Relaxed surfaces of Al9Mn3Ca4Y2 (P-3m1)

Miller indices refer to the conventional cell with roughly a = 5.7 Å, c = 13.3 Å. A slab's termination, or an adsorbate's site, needn't be the most stable one. Unless it was free, the lattice is the bulk crystal's, which may come from another functional.

A (0001) slab (18 Al, 8 Ca, 6 Mn and 4 Y atoms, net moment 2.4 μB), relaxed in r2SCAN:
36
Lattice="5.6703 0 0 0 9.8212 0 0 0 28.6171" pbc="T T F"
Mn 0 0.006 7.835
Ca 0 3.205 8.147
Ca 2.835 8.267 8.07
Al 0 8.095 9.828
Al 1.454 0.867 9.867
Al 4.217 0.867 9.867
Al 2.835 3.315 9.984
Al 1.428 5.702 9.955
Al 4.243 5.702 9.955
Y 0 3.298 11.514
Y 2.835 8.161 11.488
Mn 2.835 1.617 12.081
Mn 0 6.566 12.106
Ca 0 -0.001 12.612
Ca 2.835 4.912 12.731
Al 1.418 2.455 14.309
Al 4.253 2.455 14.309
Al 0 4.917 14.33
Al 1.418 7.366 14.309
Al 4.253 7.366 14.309
Al 2.835 9.815 14.287
Ca 0 9.819 15.886
Ca 2.835 4.911 16.005
Mn 0 3.294 16.536
Mn 2.835 8.166 16.511
Y 2.835 1.612 17.103
Y 0 6.571 17.129
Al 0 1.596 18.633
Al 1.407 9.03 18.662
Al 4.263 9.03 18.662
Al 1.382 4.044 18.75
Al 4.289 4.044 18.75
Al 2.835 6.637 18.79
Ca 2.835 1.706 20.47
Ca 0 6.465 20.547
Mn 2.835 4.904 20.782

A (0001) slab (9 Al, 4 Ca, 3 Mn and 2 Y atoms, net moment 1.8 μB), relaxed in r2SCAN with the first 6 atoms held:
18
Lattice="5.6703 0 0 -2.8351 4.9106 0 0 0 26.934" pbc="T T F"
Y 0 3.274 12.105
Mn 2.835 1.637 12.601
Ca 0 0 13.216
Al 2.835 0 14.863
Al -1.418 2.455 14.863
Al 1.418 2.455 14.863
Ca 2.835 1.637 7.469
Mn 0 0 8.352
Ca 0 3.274 8.745
Al 1.438 0.83 10.446
Al 4.232 0.83 10.446
Al 2.835 3.25 10.446
Ca 0 0 16.492
Mn 0 3.274 17.092
Y 2.835 1.637 17.789
Al 0 1.624 19.213
Al -1.429 4.099 19.213
Al 1.429 4.099 19.213

A (10-11) slab (27 Al, 12 Ca, 9 Mn and 6 Y atoms, net moment 8.5 μB), relaxed in r2SCAN with the first 18 atoms held:
54
Lattice="5.6703 0 0 2.8351 14.1937 0 0 0 28.5568" pbc="T T F"
Al 5.67 1.312 12.267
Al 2.835 6.085 12.257
Al 5.67 10.796 12.262
Ca 2.835 2.896 12.838
Y 5.67 7.642 12.844
Ca 2.835 12.341 12.832
Al 1.408 0.469 14.554
Al 4.263 0.469 14.554
Mn 5.67 2.85 14.566
Al 1.408 5.23 14.577
Al 4.263 5.23 14.577
Mn 2.835 7.541 14.551
Al 4.253 9.946 14.566
Al 7.088 9.946 14.566
Mn 5.67 12.352 14.58
Ca 2.835 2.803 16.293
Ca 5.67 7.551 16.299
Y 2.835 12.25 16.288
Al 2.835 2.959 7.832
Al 5.67 7.783 7.82
Al 2.835 12.296 7.838
Ca 5.67 4.5 7.977
Ca 5.67 13.918 7.973
Y 2.835 9.225 8.214
Al 1.411 2.126 9.933
Al 4.259 2.126 9.933
Al 1.438 6.911 9.934
Al 4.233 6.911 9.934
Al 4.276 11.577 9.941
Al 7.065 11.577 9.941
Mn 2.835 13.981 9.949
Mn 2.835 4.539 9.954
Mn 5.67 9.222 9.998
Ca 5.67 4.491 11.632
Y 5.67 13.937 11.604
Ca 2.835 9.232 11.685
Al 5.67 4.39 16.889
Al 2.835 9.091 16.879
Al 5.67 13.805 16.879
Ca 5.67 10.658 17.448
Ca 5.67 1.207 17.496
Y 2.835 5.964 17.529
Mn 2.835 1.141 19.189
Al 1.447 3.548 19.23
Al 4.224 3.548 19.23
Mn 5.67 5.873 19.161
Al 4.257 8.284 19.19
Al 7.084 8.284 19.19
Mn 2.835 10.653 19.221
Al 4.243 12.97 19.212
Al 7.098 12.97 19.212
Y 5.67 10.628 20.737
Ca 5.67 1.171 20.899
Ca 2.835 5.941 20.918

A (01-11) slab (27 Al, 12 Ca, 9 Mn and 6 Y atoms, net moment 9.6 μB), relaxed in r2SCAN with the first 18 atoms held:
54
Lattice="5.6703 0 0 -2.8351 14.1937 0 0 0 28.5521" pbc="T T F"
Al 0 1.699 12.257
Ca 2.835 0.153 12.827
Mn 0 4.387 13.011
Al -1.408 11.463 13.024
Al 1.408 11.463 13.024
Ca 2.835 8.559 13.217
Al 0 6.984 13.81
Y 2.835 5.419 14.375
Al 1.418 2.548 14.561
Al 4.253 2.548 14.561
Mn 0 9.645 14.561
Y 2.835 13.872 14.747
Al 0 12.307 15.312
Ca 2.835 10.732 15.905
Mn 2.835 0.709 16.111
Al -1.408 7.827 16.098
Al 1.408 7.827 16.098
Ca 0 4.944 16.295
Al 2.835 0.128 7.887
Ca 2.835 12.77 8.017
Ca 0 6.893 8.397
Mn 2.835 2.653 8.576
Al -1.431 9.763 8.565
Al 1.431 9.763 8.565
Al 2.835 5.234 9.153
Y 0 3.673 9.801
Mn 2.835 7.856 9.887
Al 1.376 0.817 10.006
Al 4.294 0.817 10.006
Y 0 12.196 10.148
Al 2.835 10.703 10.659
Ca 0 8.999 11.287
Al 1.419 6.104 11.436
Al 4.251 6.104 11.436
Mn 2.835 13.227 11.539
Ca 2.835 3.252 11.704
Al 2.835 3.398 16.84
Ca 0 1.849 17.402
Mn 2.835 6.061 17.613
Al -1.419 13.193 17.708
Al 1.419 13.193 17.708
Ca 0 10.298 17.837
Al 2.835 8.602 18.442
Y 0 7.094 18.891
Al 1.427 4.274 19.11
Al 4.244 4.274 19.11
Y 2.835 1.442 19.343
Mn 2.835 11.401 19.258
Al 2.835 14.066 20.007
Mn 0 2.478 20.472
Al -1.408 9.455 20.572
Al 1.408 9.455 20.572
Ca 0 12.367 20.732
Ca 2.835 6.527 20.949

A (10-10) slab (27 Al, 12 Ca, 9 Mn and 6 Y atoms, net moment 9.7 μB), relaxed in r2SCAN with the first 22 atoms held:
54
Lattice="5.6703 0 0 0 13.3171 0 0 0 30.0318" pbc="T T F"
Al 0 0 12.561
Ca 2.835 1.647 12.561
Mn 2.835 6.659 12.561
Ca 2.835 11.67 12.561
Al 1.428 4.421 13.373
Al 4.243 4.421 13.373
Mn 0 2.262 14.197
Ca 0 7.213 14.197
Al 2.835 8.896 14.186
Y 0 10.56 14.197
Al 1.418 0 15.016
Al 4.253 0 15.016
Y 2.835 2.758 15.834
Al 0 4.421 15.846
Ca 2.835 6.104 15.834
Mn 2.835 11.055 15.834
Al 1.408 8.896 16.659
Al 4.263 8.896 16.659
Al 2.835 0 17.471
Ca 0 1.647 17.471
Mn 0 6.659 17.471
Ca 0 11.67 17.471
Ca 0 1.646 7.521
Ca 0 11.477 7.548
Al 2.835 13.176 7.717
Al 1.408 4.271 8.574
Al 4.263 4.271 8.574
Ca 2.835 7.144 8.983
Mn 2.835 2.131 9.26
Al 0 8.952 9.302
Y 2.835 10.549 9.422
Al 1.388 13.277 10.046
Al 4.282 13.277 10.046
Y 0 2.71 10.893
Al 2.835 4.448 10.906
Ca 0 6.134 10.913
Mn 0 11.09 10.951
Al 1.424 8.89 11.707
Al 4.246 8.89 11.707
Al 1.401 4.407 18.37
Al 4.269 4.407 18.37
Ca 2.835 7.22 19.072
Al 0 8.882 19.082
Mn 2.835 2.238 19.187
Y 2.835 10.641 19.193
Al 1.419 0.027 19.897
Al 4.252 0.027 19.897
Mn 0 11.133 20.623
Y 0 2.683 20.699
Al 2.835 4.406 20.854
Ca 0 6.157 20.884
Al 1.403 9.015 21.521
Al 4.267 9.015 21.521
Mn 2.835 6.846 22.115

A (02-21) slab (45 Al, 20 Ca, 15 Mn and 10 Y atoms, net moment 16.2 μB), relaxed in r2SCAN with the first 27 atoms held:
90
Lattice="5.6703 0 0 -2.8351 27.0832 0 0 0 27.3884" pbc="T T F"
Ca 0 8.281 11.581
Y 2.835 17.292 11.584
Ca 0 26.353 11.578
Mn 0 3.412 12.479
Mn 2.835 12.356 12.495
Mn 0 21.425 12.487
Ca 2.835 7.487 13.392
Ca 0 16.497 13.395
Y 2.835 25.559 13.389
Al 1.418 1.336 13.694
Al 4.253 1.336 13.694
Al 0 5.834 13.709
Al 1.408 10.382 13.697
Al 4.263 10.382 13.697
Al 2.835 14.877 13.694
Al -1.408 19.372 13.692
Al 1.408 19.372 13.692
Al 0 23.92 13.68
Y 2.835 4.196 13.999
Ca 0 13.257 13.993
Ca 2.835 22.267 13.996
Mn 0 8.329 14.901
Mn 2.835 17.398 14.894
Mn 0 26.343 14.909
Ca 0 3.401 15.81
Y 2.835 12.462 15.804
Ca 0 21.474 15.807
Mn 2.835 2.422 7.915
Ca 0 6.617 8.365
Ca 2.835 15.665 8.452
Y 0 24.777 8.625
Al 2.835 4.881 8.824
Al 2.835 23.207 8.823
Al 1.392 0.436 8.929
Al 4.278 0.436 8.929
Ca 0 21.318 8.897
Al 1.416 9.372 9.013
Al 4.254 9.372 9.013
Ca 2.835 12.241 8.973
Al 0 14.005 8.955
Al -1.426 18.411 9.014
Al 1.426 18.411 9.014
Y 0 3.241 9.208
Mn 2.835 7.32 10.015
Mn 0 16.45 10.099
Mn 2.835 25.545 10.093
Ca 2.835 2.517 11.037
Y 0 11.581 10.98
Ca 2.835 20.649 10.96
Al 1.414 5.359 11.236
Al 4.256 5.359 11.236
Al 2.835 9.993 11.229
Al -1.445 14.409 11.228
Al 1.445 14.409 11.228
Al -1.402 23.506 11.192
Al 1.402 23.506 11.192
Al 0 0.903 11.315
Al 0 18.992 11.271
Al 2.835 1.786 16.083
Al 0 10.797 16.084
Al 1.401 6.254 16.183
Al 4.27 6.254 16.183
Al -1.438 15.316 16.169
Al 1.438 15.316 16.169
Al 2.835 19.755 16.157
Al -1.416 24.398 16.155
Al 1.416 24.398 16.155
Ca 0 0.162 16.35
Ca 2.835 9.116 16.359
Y 0 18.153 16.412
Mn 0 13.216 17.312
Mn 2.835 4.287 17.355
Mn 2.835 22.431 17.379
Y 0 26.523 18.176
Ca 0 8.395 18.34
Al 1.418 11.243 18.434
Al 4.252 11.243 18.434
Al 0 15.701 18.432
Ca 2.835 17.479 18.416
Al -1.42 20.369 18.373
Al 1.42 20.369 18.373
Al 1.447 2.253 18.456
Al 4.223 2.253 18.456
Al 2.835 6.675 18.629
Al 2.835 24.88 18.567
Y 0 4.979 18.801
Ca 2.835 14.017 18.952
Ca 0 23.135 19.017
Mn 2.835 9.26 19.447
Mn 0 0.265 19.468

A (10-11) slab (54 Al, 24 Ca, 18 Mn and 12 Y atoms, net moment 19 μB), relaxed in r2SCAN:
108
Lattice="11.3406 0 0 2.8351 14.1937 0 0 0 29.1314" pbc="T T F"
Al 2.842 2.99 7.777
Al 11.299 7.809 7.798
Al 2.805 12.314 7.813
Ca 5.556 13.992 8.037
Ca 11.404 4.551 8.067
Ca 11.418 13.908 8.149
Ca 5.606 4.49 8.163
Y 2.687 9.288 8.264
Y 8.618 9.202 8.366
Al 1.416 2.15 9.906
Al 4.248 2.115 9.899
Al 7.123 2.131 9.914
Al 9.894 2.159 9.935
Mn 2.854 4.565 9.912
Al 1.414 6.934 9.928
Al 4.258 6.937 9.928
Al 7.081 6.897 9.922
Al 9.912 6.881 9.949
Mn 5.695 9.215 9.944
Al 4.289 11.579 9.893
Al 7.108 11.607 9.911
Mn 2.816 13.999 9.945
Mn 8.49 4.52 9.977
Mn 11.308 9.238 10.013
Al 9.906 11.607 9.98
Al 12.717 11.592 9.95
Mn 8.519 13.99 9.997
Ca 5.677 4.49 11.629
Ca 11.333 4.484 11.634
Y 5.674 13.92 11.593
Y 11.336 13.948 11.613
Ca 2.849 9.232 11.674
Ca 8.488 9.232 11.696
Al 5.673 1.313 12.248
Al 11.343 1.315 12.23
Al 2.848 6.081 12.243
Al 5.674 10.799 12.245
Al 8.495 6.078 12.26
Al 11.335 10.802 12.279
Ca 2.833 2.895 12.829
Ca 2.837 12.347 12.834
Ca 8.507 2.882 12.884
Y 5.666 7.624 12.878
Y 11.343 7.641 12.865
Ca 8.499 12.336 12.854
Al 1.405 0.47 14.539
Al 4.259 0.473 14.53
Mn 2.837 7.548 14.541
Al 4.257 9.952 14.546
Al 7.082 0.473 14.559
Al 9.934 0.469 14.574
Mn 5.67 2.85 14.566
Mn 11.341 2.85 14.566
Al 1.406 5.23 14.557
Al 4.259 5.226 14.572
Al 7.081 5.226 14.601
Al 9.936 5.229 14.592
Mn 8.502 7.547 14.555
Al 7.088 9.946 14.566
Al 9.918 9.941 14.585
Al 12.758 9.946 14.566
Mn 5.674 12.346 14.576
Mn 11.339 12.344 14.59
Ca 2.834 2.817 16.248
Ca 8.507 2.804 16.302
Ca 11.338 7.546 16.297
Ca 5.677 7.557 16.277
Y 2.833 12.251 16.266
Y 8.51 12.269 16.254
Al 5.667 4.386 16.884
Al 11.338 4.384 16.901
Al 2.841 9.091 16.852
Al 8.502 9.094 16.886
Al 5.68 13.815 16.871
Al 11.328 13.812 16.889
Ca 5.687 10.661 17.435
Ca 5.664 1.209 17.502
Ca 11.348 1.215 17.498
Y 2.84 5.944 17.518
Y 8.501 5.973 17.538
Ca 11.327 10.661 17.457
Mn 5.656 5.903 19.134
Mn 2.868 10.654 19.118
Mn 8.486 1.134 19.219
Mn 2.851 1.179 19.155
Al 1.447 3.54 19.197
Al 9.924 3.549 19.225
Al 4.217 3.568 19.217
Al 7.092 3.584 19.232
Mn 11.36 5.893 19.186
Al 4.27 8.285 19.151
Al 7.068 8.285 19.22
Al 9.887 8.314 19.238
Al 12.799 8.3 19.181
Mn 8.48 10.677 19.187
Al 4.264 13.012 19.182
Al 7.095 12.996 19.21
Al 9.917 12.955 19.204
Al 12.762 12.958 19.203
Y 5.558 10.691 20.765
Y 11.489 10.605 20.868
Ca 5.734 1.209 20.969
Ca 2.757 5.985 20.982
Ca 11.277 1.148 21.064
Ca 8.619 5.9 21.095
Al 11.371 7.578 21.319
Al 2.877 12.084 21.333
Al 8.499 2.709 21.355

A (01-11) slab (54 Al, 24 Ca, 18 Mn and 12 Y atoms, net moment 18.9 μB), relaxed in r2SCAN:
108
Lattice="11.3406 0 0 -2.8351 14.1937 0 0 0 29.1221" pbc="T T F"
Al 2.834 0.122 7.898
Ca 2.817 12.783 8.103
Ca 8.523 12.786 8.106
Ca 0.009 6.904 8.385
Ca 5.659 6.92 8.378
Mn 2.838 2.642 8.595
Mn 8.504 2.592 8.645
Al -1.431 9.781 8.568
Al 1.43 9.784 8.571
Al 4.26 9.839 8.555
Al 7.08 9.835 8.552
Al 2.839 5.23 9.131
Al 8.501 5.204 9.099
Y -0.003 3.651 9.786
Y 5.673 3.656 9.778
Mn 8.502 7.86 9.847
Mn 2.838 7.876 9.864
Al 1.373 0.817 10.023
Al 4.299 0.813 10.022
Al 7.086 0.81 10.042
Al 9.923 0.812 10.046
Y -0.001 12.205 10.165
Y 5.671 12.203 10.253
Al 2.84 10.711 10.672
Al 8.5 10.714 10.667
Ca -0.001 9.005 11.28
Ca 5.67 8.999 11.276
Al 1.42 6.103 11.402
Al 4.25 6.107 11.402
Al 7.087 6.094 11.395
Al 9.92 6.091 11.394
Mn 2.845 13.233 11.548
Mn 8.496 13.237 11.551
Ca 2.836 3.247 11.7
Ca 8.504 3.241 11.721
Al 0.006 1.701 12.286
Al 5.665 1.699 12.286
Ca 2.835 0.148 12.882
Ca 8.506 0.159 12.896
Mn -0.003 4.391 12.975
Mn 5.673 4.389 12.972
Al -1.418 11.469 13.033
Al 1.417 11.47 13.033
Al 4.254 11.465 13.047
Al 7.087 11.464 13.047
Ca 2.835 8.56 13.186
Ca 8.504 8.554 13.18
Al 0 6.986 13.78
Al 5.669 6.99 13.768
Y 2.829 5.424 14.347
Y 8.511 5.424 14.349
Al 4.253 2.543 14.548
Al 1.418 2.548 14.561
Al 7.088 2.548 14.561
Al 9.923 2.553 14.574
Mn 0 9.645 14.561
Mn 5.67 9.645 14.561
Y 2.83 13.867 14.773
Y 8.512 13.867 14.775
Al 0 12.304 15.342
Al 5.671 12.301 15.354
Ca 2.837 10.736 15.942
Ca 8.505 10.73 15.936
Mn 2.838 0.705 16.147
Mn 8.503 0.708 16.15
Al -1.417 7.821 16.089
Al 1.418 7.821 16.089
Al 4.254 7.826 16.075
Al 7.086 7.825 16.075
Ca 0 4.949 16.24
Ca 5.67 4.938 16.226
Al 2.829 3.396 16.836
Al 8.511 3.397 16.836
Ca -0.001 1.85 17.422
Ca 5.672 1.856 17.401
Mn 2.845 6.053 17.571
Mn 8.496 6.057 17.574
Al -1.42 13.188 17.72
Al 1.42 13.199 17.728
Al 4.253 13.196 17.728
Al 7.091 13.183 17.72
Ca 0.001 10.286 17.842
Ca 5.67 10.292 17.846
Al 8.501 8.58 18.45
Al 2.841 8.577 18.455
Y 5.669 7.088 18.869
Y 0.001 7.085 18.957
Al 1.462 4.28 19.099
Al 4.252 4.285 19.076
Al 7.089 4.287 19.08
Al 9.877 4.283 19.1
Y 2.839 1.446 19.336
Y 8.503 1.441 19.344
Mn 2.839 11.431 19.275
Mn 8.502 11.414 19.258
Al 2.839 14.087 20.023
Al 8.502 14.06 19.991
Mn -0.002 2.455 20.527
Mn 5.671 2.505 20.477
Al -1.43 9.506 20.551
Al 1.431 9.509 20.554
Al 4.261 9.456 20.57
Al 7.08 9.451 20.567
Ca -0.009 12.387 20.737
Ca 5.682 12.371 20.744
Ca 2.818 6.505 21.016
Ca 8.524 6.507 21.019
Al 0.001 4.975 21.224

A (01-12) slab (54 Al, 24 Ca, 18 Mn and 12 Y atoms, net moment 18.3 μB), relaxed in r2SCAN:
108
Lattice="11.3406 0 0 0 16.547 0 0 0 27.2065" pbc="T T F"
Al 0.005 2.567 7.801
Mn 0.006 5.341 7.848
Al 0.008 8.209 7.791
Al 0.005 13.69 7.825
Mn 0.006 10.932 7.859
Mn 0.005 16.455 7.867
Ca 2.875 6.855 8.534
Ca 8.467 6.855 8.514
Ca 2.905 12.374 8.49
Ca 8.437 12.374 8.477
Y 2.767 1.291 8.694
Y 8.573 1.289 8.683
Al 1.504 4.024 9.629
Al 9.841 4.021 9.612
Al 1.533 9.587 9.613
Al 9.808 9.585 9.596
Al 1.519 15.069 9.619
Al 9.823 15.067 9.608
Al 7.014 3.999 9.734
Al 7 9.617 9.741
Al 4.299 15.083 9.727
Al 7.032 15.086 9.713
Al 4.313 3.994 9.759
Al 4.33 9.612 9.76
Ca 0.002 6.843 10.616
Y 0.002 12.376 10.609
Ca 5.67 1.325 10.672
Ca 11.338 1.342 10.68
Ca 5.668 6.866 10.704
Y 5.664 12.41 10.745
Al 8.473 11.07 11.534
Al 2.855 0.012 11.619
Al 8.487 0.02 11.599
Mn 2.841 2.75 11.614
Mn 8.499 2.759 11.584
Al 2.864 5.513 11.616
Al 8.471 5.52 11.576
Mn 2.857 8.252 11.643
Mn 8.482 8.253 11.603
Al 2.864 11.063 11.566
Mn 8.478 13.759 11.628
Mn 2.86 13.758 11.656
Y 0.012 4.174 12.625
Ca 0.012 9.683 12.594
Ca 0.004 15.219 12.574
Y 5.657 4.158 12.677
Ca 5.657 9.696 12.696
Ca 5.666 15.239 12.666
Al 1.418 1.457 13.603
Al 4.245 1.458 13.622
Al 7.088 1.457 13.603
Al 9.931 1.457 13.585
Al 1.425 6.943 13.618
Al 4.242 6.944 13.646
Al 7.094 6.943 13.604
Al 9.922 6.941 13.574
Al 1.41 12.518 13.589
Al 4.254 12.52 13.633
Al 7.081 12.518 13.603
Al 9.933 12.517 13.56
Ca 8.509 4.223 14.54
Ca 8.518 9.766 14.511
Y 8.518 15.304 14.529
Ca 2.831 4.243 14.632
Ca 2.823 9.778 14.612
Y 2.823 15.288 14.582
Mn 5.677 0.156 15.622
Mn 11.335 0.164 15.592
Al 5.689 2.895 15.607
Al 11.321 2.902 15.587
Mn 5.698 5.702 15.578
Mn 11.316 5.703 15.55
Al 11.312 8.399 15.64
Mn 5.693 11.208 15.603
Mn 11.319 11.21 15.564
Al 5.705 13.942 15.63
Al 11.311 13.948 15.591
Al 5.703 8.392 15.673
Ca 2.838 1.573 16.527
Ca 8.505 1.589 16.534
Y 8.512 7.052 16.461
Ca 8.507 12.596 16.502
Y 2.833 7.086 16.598
Ca 2.833 12.619 16.591
Al 9.846 9.849 17.447
Al 9.863 15.468 17.448
Al 7.144 4.375 17.494
Al 9.877 4.378 17.48
Al 7.176 9.844 17.466
Al 7.162 15.463 17.472
Al 1.316 4.393 17.588
Al 4.353 4.394 17.599
Al 1.302 9.874 17.594
Al 4.367 9.877 17.611
Al 1.331 15.437 17.578
Al 4.334 15.44 17.594
Y 0.069 1.624 18.513
Y 5.603 1.625 18.524
Ca 5.739 7.087 18.73
Ca 11.271 7.088 18.716
Ca 5.709 12.607 18.693
Ca 11.301 12.606 18.672
Mn 2.831 3.007 19.34
Mn 2.83 8.53 19.348
Al 2.83 0.347 19.406
Al 2.831 5.772 19.382
Al 2.827 11.253 19.415
Mn 2.829 14.121 19.358

A (10-12) slab (54 Al, 24 Ca, 18 Mn and 12 Y atoms, net moment 21.9 μB), relaxed in r2SCAN:
108
Lattice="5.6703 0 0 0 33.0939 0 0 0 27.1563" pbc="T T F"
Al 1.445 31.74 7.697
Al 4.225 31.74 7.697
Ca 2.835 5.923 7.944
Ca 2.835 22.483 7.968
Ca 2.835 28.798 8.339
Mn 2.835 0.889 8.401
Mn 2.835 17.597 8.398
Al 2.835 9.072 8.474
Ca 2.835 12.206 8.455
Al 2.835 25.625 8.493
Al 1.393 3.15 8.961
Al 4.277 3.15 8.961
Al 1.37 19.732 8.98
Al 4.3 19.732 8.98
Y 0 10.225 9.31
Y 0 26.755 9.314
Al 0 30.142 9.482
Al 0 13.51 9.559
Mn 0 5.351 9.724
Y 0 16.894 9.739
Y 0 0.374 9.765
Mn 0 21.921 9.765
Al 1.419 7.616 10.329
Al 4.252 7.616 10.329
Al 1.422 24.169 10.351
Al 4.248 24.169 10.351
Ca 2.835 14.955 10.492
Ca 2.835 31.484 10.532
Al 2.835 1.671 10.955
Mn 2.835 9.845 10.983
Al 2.835 18.21 10.965
Mn 2.835 26.408 10.994
Ca 2.835 4.867 11.294
Ca 2.835 21.401 11.313
Al 1.423 12.141 11.489
Al 4.247 12.141 11.489
Al 1.415 28.686 11.488
Al 4.256 28.686 11.488
Ca 0 2.971 11.971
Ca 0 19.516 11.979
Mn 0 14.456 12.179
Mn 0 30.987 12.224
Al 0 6.188 12.336
Al 0 22.74 12.387
Ca 0 9.371 12.639
Ca 0 25.931 12.646
Al 1.425 0.153 12.827
Al 4.245 0.153 12.827
Al 1.423 16.708 12.799
Al 4.247 16.708 12.799
Y 2.835 7.535 13.364
Y 2.835 24.073 13.379
Mn 2.835 2.444 13.578
Al 2.835 10.72 13.573
Mn 2.835 18.991 13.578
Al 2.835 27.262 13.584
Y 2.835 13.91 13.777
Y 2.835 30.447 13.792
Al 1.425 4.736 14.329
Al 4.245 4.736 14.329
Al 1.423 21.274 14.357
Al 4.247 21.274 14.357
Ca 0 12.051 14.511
Ca 0 28.611 14.517
Al 0 15.243 14.77
Al 0 31.795 14.82
Mn 0 6.996 14.932
Mn 0 23.527 14.977
Ca 0 1.918 15.185
Ca 0 18.467 15.177
Al 1.415 9.296 15.669
Al 4.256 9.296 15.669
Al 1.423 25.842 15.667
Al 4.247 25.842 15.667
Ca 2.835 16.581 15.843
Ca 2.835 0.021 15.862
Al 2.835 3.218 16.202
Mn 2.835 11.574 16.162
Al 2.835 19.773 16.191
Mn 2.835 28.137 16.173
Ca 2.835 6.498 16.624
Ca 2.835 23.028 16.664
Al 1.422 13.813 16.805
Al 4.248 13.813 16.805
Al 1.419 30.366 16.828
Al 4.252 30.366 16.828
Y 0 4.514 17.391
Mn 0 16.061 17.391
Y 0 21.088 17.417
Mn 0 32.632 17.432
Al 0 24.473 17.597
Al 0 7.84 17.674
Y 0 11.227 17.842
Y 0 27.757 17.846
Al 1.393 1.738 18.195
Al 4.277 1.738 18.195
Al 1.37 18.251 18.176
Al 4.3 18.251 18.176
Al 2.835 12.357 18.664
Ca 2.835 25.776 18.701
Al 2.835 28.91 18.682
Mn 2.835 4 18.755
Ca 2.835 9.184 18.817
Mn 2.835 20.385 18.759
Ca 2.835 15.5 19.189
Ca 2.835 32.06 19.213
Al 1.445 6.242 19.459
Al 4.225 6.242 19.459
